Relaxed structures from a DFT study of the Σ19 (532)[-111] symmetric tilt grain boundary in bcc Ta

They can include metastable forms and reference structures, such as a clean host or a free molecule. Learned potentials proposed many of the starting structures, and made any amorphous part.

One form of the boundary (Ta46), relaxed in r2SCAN:
{"group": "P2_1", "cell": {"a": 2.862, "b": 24.793, "c": 11.801, "beta": 94.64}, "sites": [["Ta", "2a", 0.0283, 0.4342, 0.3685], ["Ta", "2a", 0.0293, 0.1082, 0.7882], ["Ta", "2a", 0.0538, 0.9699, 0.0255], ["Ta", "2a", 0.0663, 0.266, 0.5564], ["Ta", "2a", 0.1159, 0.1444, 0.1908], ["Ta", "2a", 0.1312, 0.5971, 0.6038], ["Ta", "2a", 0.1392, 0.274, 0.9509], ["Ta", "2a", 0.1699, 0.8238, 0.2531], ["Ta", "2a", 0.1846, 0.4287, 0.7602], ["Ta", "2a", 0.1938, 0.7609, 0.8347], ["Ta", "2a", 0.215, 0.9866, 0.4241], ["Ta", "2a", 0.2571, 0.5721, 0.9982], ["Ta", "2a", 0.2583, 0.382, 0.1675], ["Ta", "2a", 0.2821, 0.154, 0.5779], ["Ta", "2a", 0.3106, 0.8241, 0.6386], ["Ta", "2a", 0.3746, 0.9989, 0.8132], ["Ta", "2a", 0.3757, 0.7146, 0.2407], ["Ta", "2a", 0.377, 0.5454, 0.3921], ["Ta", "2a", 0.39, 0.8703, 0.0436], ["Ta", "2a", 0.4294, 0.1739, 0.9801], ["Ta", "2a", 0.4356, 0.3772, 0.5566], ["Ta", "2a", 0.4595, 0.0354, 0.2165], ["Ta", "2a", 0.4961, 0.2096, 0.3697]]}

One form of the boundary (Ta48), relaxed in r2SCAN:
{"group": "P2_1", "cell": {"a": 2.862, "b": 25.864, "c": 11.801, "beta": 94.64}, "sites": [["Ta", "2a", 0.0004, 0.9276, 0.2507], ["Ta", "2a", 0.0059, 0.2331, 0.1815], ["Ta", "2a", 0.0508, 0.0917, 0.4144], ["Ta", "2a", 0.0664, 0.2659, 0.5615], ["Ta", "2a", 0.0905, 0.5755, 0.9848], ["Ta", "2a", 0.1625, 0.9328, 0.6383], ["Ta", "2a", 0.1645, 0.114, 0.7969], ["Ta", "2a", 0.1673, 0.7145, 0.2315], ["Ta", "2a", 0.1768, 0.2725, 0.9536], ["Ta", "2a", 0.1817, 0.4196, 0.1509], ["Ta", "2a", 0.2062, 0.5466, 0.3856], ["Ta", "2a", 0.2549, 0.9762, 0.0428], ["Ta", "2a", 0.2624, 0.3766, 0.5531], ["Ta", "2a", 0.2904, 0.8279, 0.8559], ["Ta", "2a", 0.2984, 0.7009, 0.6123], ["Ta", "2a", 0.3264, 0.1341, 0.2059], ["Ta", "2a", 0.3402, 0.532, 0.769], ["Ta", "2a", 0.3663, 0.8212, 0.2521], ["Ta", "2a", 0.3862, 0.3151, 0.3587], ["Ta", "2a", 0.3938, 0.376, 0.9397], ["Ta", "2a", 0.3988, 0.9828, 0.4381], ["Ta", "2a", 0.4208, 0.674, 0.0125], ["Ta", "2a", 0.4396, 0.156, 0.588], ["Ta", "2a", 0.4859, 0.0146, 0.8229]]}

One form of the boundary (Ta46), relaxed in r2SCAN:
{"group": "P2_1", "cell": {"a": 2.862, "b": 24.793, "c": 11.801, "beta": 94.64}, "sites": [["Ta", "2a", 0.0042, 0.6106, 0.1302], ["Ta", "2a", 0.041, 0.4364, 0.2834], ["Ta", "2a", 0.0641, 0.7782, 0.9434], ["Ta", "2a", 0.0715, 0.5749, 0.5197], ["Ta", "2a", 0.1103, 0.2713, 0.4564], ["Ta", "2a", 0.1227, 0.9464, 0.108], ["Ta", "2a", 0.1236, 0.1156, 0.2594], ["Ta", "2a", 0.1258, 0.3999, 0.6867], ["Ta", "2a", 0.1896, 0.2251, 0.8614], ["Ta", "2a", 0.2183, 0.555, 0.9221], ["Ta", "2a", 0.2414, 0.7829, 0.3325], ["Ta", "2a", 0.2423, 0.9732, 0.5019], ["Ta", "2a", 0.2854, 0.3876, 0.0758], ["Ta", "2a", 0.3059, 0.1619, 0.6654], ["Ta", "2a", 0.315, 0.8297, 0.7398], ["Ta", "2a", 0.3305, 0.2248, 0.2469], ["Ta", "2a", 0.3606, 0.675, 0.5491], ["Ta", "2a", 0.3684, 0.9981, 0.8963], ["Ta", "2a", 0.3846, 0.5454, 0.3091], ["Ta", "2a", 0.4337, 0.667, 0.9435], ["Ta", "2a", 0.4469, 0.3709, 0.4744], ["Ta", "2a", 0.4712, 0.5092, 0.7117], ["Ta", "2a", 0.4714, 0.8352, 0.1315]]}

One form of the boundary (Ta46), relaxed in r2SCAN:
{"group": "P2_1", "cell": {"a": 2.862, "b": 24.797, "c": 11.801, "beta": 94.64}, "sites": [["Ta", "2a", 0.0005, 0.2841, 0.8677], ["Ta", "2a", 0.0143, 0.959, 0.2861], ["Ta", "2a", 0.0266, 0.6175, 0.9423], ["Ta", "2a", 0.0312, 0.8211, 0.5242], ["Ta", "2a", 0.1033, 0.9951, 0.6899], ["Ta", "2a", 0.1388, 0.1252, 0.4538], ["Ta", "2a", 0.1408, 0.4478, 0.1036], ["Ta", "2a", 0.1636, 0.6753, 0.7484], ["Ta", "2a", 0.1682, 0.1692, 0.8575], ["Ta", "2a", 0.1941, 0.2801, 0.2607], ["Ta", "2a", 0.2026, 0.8374, 0.924], ["Ta", "2a", 0.2488, 0.6106, 0.3336], ["Ta", "2a", 0.2683, 0.0065, 0.0774], ["Ta", "2a", 0.2727, 0.4229, 0.4994], ["Ta", "2a", 0.3285, 0.233, 0.6674], ["Ta", "2a", 0.3568, 0.8502, 0.3124], ["Ta", "2a", 0.3791, 0.722, 0.5445], ["Ta", "2a", 0.3855, 0.5659, 0.7395], ["Ta", "2a", 0.3893, 0.3963, 0.8933], ["Ta", "2a", 0.4116, 0.0242, 0.4777], ["Ta", "2a", 0.4429, 0.8859, 0.7156], ["Ta", "2a", 0.4853, 0.2273, 0.0556], ["Ta", "2a", 0.4911, 0.5594, 0.1305]]}

The cleaved cell (Ta46, net moment 0.5 μB), relaxed in r2SCAN:
46
Lattice="2.8621 0 0 -0.954 11.7619 0 0 0 37.793" pbc="T T F"
Ta -0.169 5.122 6.569
Ta 0.78 2.767 7.514
Ta 0.779 7.249 7.908
Ta 1.665 0.324 8.447
Ta 1.713 4.845 9.098
Ta 1.745 9.506 9.355
Ta 2.645 2.4 10.145
Ta -0.182 7.035 10.546
Ta -0.162 11.68 10.987
Ta 0.73 4.527 11.76
Ta 0.813 9.194 12.003
Ta 1.643 2.117 12.884
Ta 1.724 6.708 13.21
Ta 1.835 11.415 13.569
Ta -0.243 4.269 14.505
Ta -0.157 8.903 14.629
Ta 0.609 1.918 15.806
Ta 0.744 6.5 15.918
Ta 0.882 11.208 16.051
Ta 1.659 4.204 17.237
Ta 1.708 8.75 17.223
Ta -0.459 11.156 18.442
Ta -0.309 6.507 18.66
Ta 2.179 1.907 18.825
Ta 1.062 8.922 19.91
Ta 1.074 4.309 20.074
Ta 0.32 11.559 20.926
Ta 0.241 6.761 21.417
Ta 0.187 2.235 21.737
Ta -0.682 9.287 22.499
Ta 2.113 4.625 22.881
Ta 2.151 0.064 23.481
Ta 1.171 7.1 24.058
Ta 1.145 2.546 24.502
Ta 0.22 9.593 25.104
Ta 0.19 4.961 25.636
Ta 0.2 0.358 26.109
Ta 2.1 7.404 26.756
Ta 2.1 2.85 27.218
Ta 1.157 9.909 27.73
Ta 1.144 5.284 28.357
Ta 1.165 0.645 28.716
Ta 0.15 7.817 29.34
Ta 0.215 3.056 29.856
Ta -0.715 10.301 30.304
Ta 2.126 0.923 31.224

The cleaved cell (Ta46, net moment 0.6 μB), relaxed in r2SCAN:
46
Lattice="2.8621 0 0 -0.954 11.7619 0 0 0 37.793" pbc="T T F"
Ta 2.667 0.612 6.546
Ta -0.179 9.976 7.452
Ta 0.736 2.741 7.937
Ta 0.67 7.461 8.427
Ta 1.703 0.326 9.048
Ta 1.675 4.935 9.441
Ta 1.7 9.569 10.006
Ta 2.625 2.518 10.599
Ta -0.236 7.052 11.015
Ta 0.76 0.041 11.637
Ta 0.708 4.608 12.212
Ta 0.759 9.244 12.597
Ta 1.653 2.226 13.351
Ta 1.69 6.744 13.722
Ta 1.749 11.508 14.195
Ta -0.256 4.308 15
Ta -0.197 8.937 15.177
Ta 0.623 1.94 16.28
Ta 0.727 6.506 16.435
Ta 0.86 11.224 16.66
Ta 1.652 4.192 17.746
Ta 1.681 8.744 17.768
Ta -0.48 11.135 19.034
Ta -0.335 6.481 19.186
Ta 2.185 1.89 19.335
Ta 1.069 8.884 20.461
Ta 1.062 4.276 20.593
Ta 0.342 11.515 21.496
Ta 0.24 6.733 21.944
Ta 0.19 2.191 22.271
Ta -0.669 9.263 23.049
Ta 2.096 4.582 23.385
Ta 2.176 0.018 24.067
Ta 1.183 7.088 24.58
Ta 1.127 2.472 25.021
Ta 0.243 9.58 25.685
Ta 0.184 4.914 26.112
Ta 0.205 0.277 26.74
Ta 2.121 7.427 27.249
Ta 2.098 2.759 27.717
Ta 1.165 9.883 28.361
Ta 1.162 5.232 28.735
Ta 1.1 0.669 29.32
Ta 0.224 7.641 29.873
Ta 0.229 3.131 30.316
Ta 2.132 5.507 31.247
